Relaxed surfaces of Ba4TiBi4 (C2/c)

Miller indices refer to the conventional cell with roughly a = 16.1 Å, b = 7.3 Å, c = 14.4 Å, beta = 116.6°. A slab's termination, or an adsorbate's site, needn't be the most stable one. Unless it was free, the lattice is the bulk crystal's, which may come from another functional.

A (100) slab (16 Ba, 16 Bi and 4 Ti atoms), relaxed in r2SCAN+rVV10:
36
Lattice="7.2988 0 0 0 14.4333 0 0 0 26.8601" pbc="T T F"
Ba 0.409 1.59 7.981
Ba 3.172 5.671 8.004
Ba 6.89 8.807 7.981
Ba 4.127 12.888 8.004
Bi 3.929 2.013 8.198
Bi 6.924 5.233 8.217
Bi 3.369 9.23 8.198
Bi 0.375 12.45 8.217
Ti 5.414 3.615 9.844
Ti 1.885 10.831 9.844
Bi 6.986 2.046 11.465
Bi 3.828 5.142 11.497
Bi 0.313 9.263 11.465
Bi 3.471 12.359 11.497
Ba 3.208 1.509 11.82
Ba 0.274 5.704 11.801
Ba 4.091 8.726 11.82
Ba 7.024 12.921 11.801
Ba 6.857 2.189 15.04
Ba 0.442 9.406 15.04
Ba 3.375 5.211 15.059
Ba 3.924 12.427 15.059
Bi 3.336 1.652 15.395
Bi 7.12 5.773 15.363
Bi 3.962 8.869 15.395
Bi 0.179 12.99 15.363
Ti 1.764 0.084 17.016
Ti 5.535 7.3 17.016
Bi 4.025 5.682 18.643
Bi 3.274 12.899 18.643
Bi 0.28 1.685 18.663
Bi 7.019 8.902 18.663
Ba 4.058 2.108 18.879
Ba 0.478 5.244 18.856
Ba 3.241 9.325 18.879
Ba 6.821 12.46 18.856

A (201) slab (16 Ba, 16 Bi and 4 Ti atoms), relaxed in r2SCAN+rVV10 with the first 18 atoms held:
36
Lattice="7.2988 0 0 3.6494 19.321 0 0 0 28.9398" pbc="T T F"
Ba 3.123 6.029 12.094
Bi 6.886 5.428 12.233
Bi 7.141 16.799 12.567
Ba 3.377 17.17 13.034
Ti 5.341 3.353 13.136
Ba 7.026 8.856 13.237
Bi 3.492 9.227 13.704
Bi 6.886 1.277 14.039
Ba 3.123 0.676 14.178
Ba 4.176 12.734 14.762
Bi 7.711 12.134 14.901
Bi 3.807 4.183 15.236
Ba 7.572 4.554 15.703
Ti 1.958 10.058 15.804
Ba 7.572 15.561 15.905
Bi 3.807 15.933 16.373
Bi 7.711 7.982 16.707
Ba 4.176 7.381 16.846
Ba 3.328 15.035 8.06
Bi 7.135 15.158 8.403
Ba 7.776 18.622 9.522
Bi 4.047 18.151 9.563
Ti 5.584 16.01 10.465
Ba 7.656 2.195 10.649
Bi 3.857 2.532 10.999
Bi 4.036 13.909 11.337
Ba 7.846 13.442 11.554
Ba 10.401 19.29 17.385
Bi 6.912 18.822 17.603
Bi 3.442 10.879 17.941
Ba 6.942 11.215 18.291
Ti 5.364 16.721 18.475
Ba 3.173 14.11 19.418
Bi 6.901 14.581 19.376
Bi 3.814 17.574 20.537
Ba 7.62 17.696 20.88

A (20-1) slab (16 Ba, 16 Bi and 4 Ti atoms), relaxed in r2SCAN+rVV10:
36
Lattice="7.2988 0 0 -3.6494 13.0452 0 0 0 33.2348" pbc="T T F"
Ba 0.603 10.462 8.126
Bi 4.113 10.402 8.511
Bi -0.165 7.698 10.192
Ba 3.338 7.28 10.267
Ti -1.643 9.956 10.722
Bi 0.011 12.12 11.148
Ba 3.572 12.715 11.207
Ba -0.506 4.759 12.016
Bi 3.242 4.458 12.404
Bi 4.104 9.576 12.971
Ba 0.558 9.351 13.523
Ba 3.916 1.183 14.006
Bi 0.158 1.788 14.056
Ti 1.743 3.979 14.633
Bi 0.187 6.171 15.216
Ba 3.94 6.762 15.153
Ba -3.127 11.727 15.851
Bi 0.402 11.528 16.391
Bi 3.248 3.455 16.844
Ba -0.522 3.256 17.384
Bi 3.463 8.811 18.019
Ba -0.291 8.22 18.082
Ti 1.907 11.004 18.602
Bi 7.14 0.149 19.178
Ba 3.382 0.754 19.229
Ba 3.092 5.632 19.712
Bi -0.455 5.407 20.263
Bi 0.407 10.524 20.831
Ba 4.156 10.224 21.219
Ba 0.077 2.268 22.027
Bi 3.639 2.862 22.087
Ti 5.292 5.027 22.513
Bi 3.815 7.285 23.043
Ba 0.312 7.702 22.968
Bi -0.464 4.581 24.724
Ba 3.047 4.52 25.109

A (001) slab (8 Ba, 8 Bi and 2 Ti atoms), relaxed in r2SCAN+rVV10:
18
Lattice="7.2988 0 0 -3.6494 7.9635 0 0 0 27.6959" pbc="T T F"
Ba -0.339 2.336 8.121
Bi 3.455 2.309 8.466
Ba 0.558 6.933 9.741
Bi -3.25 7.418 9.892
Ti 1.982 1.586 10.622
Bi 0.379 3.765 11.301
Ba 4.138 4.293 11.554
Bi 3.505 0.829 12.773
Ba -0.247 0.782 13.322
Ba 0.247 5.594 14.374
Bi 3.794 5.548 14.923
Ba 3.161 2.084 16.142
Bi -0.379 2.612 16.395
Ti -1.982 4.791 17.074
Bi -0.4 6.923 17.804
Ba 3.091 7.407 17.955
Bi 3.844 4.068 19.23
Ba 0.339 4.041 19.575
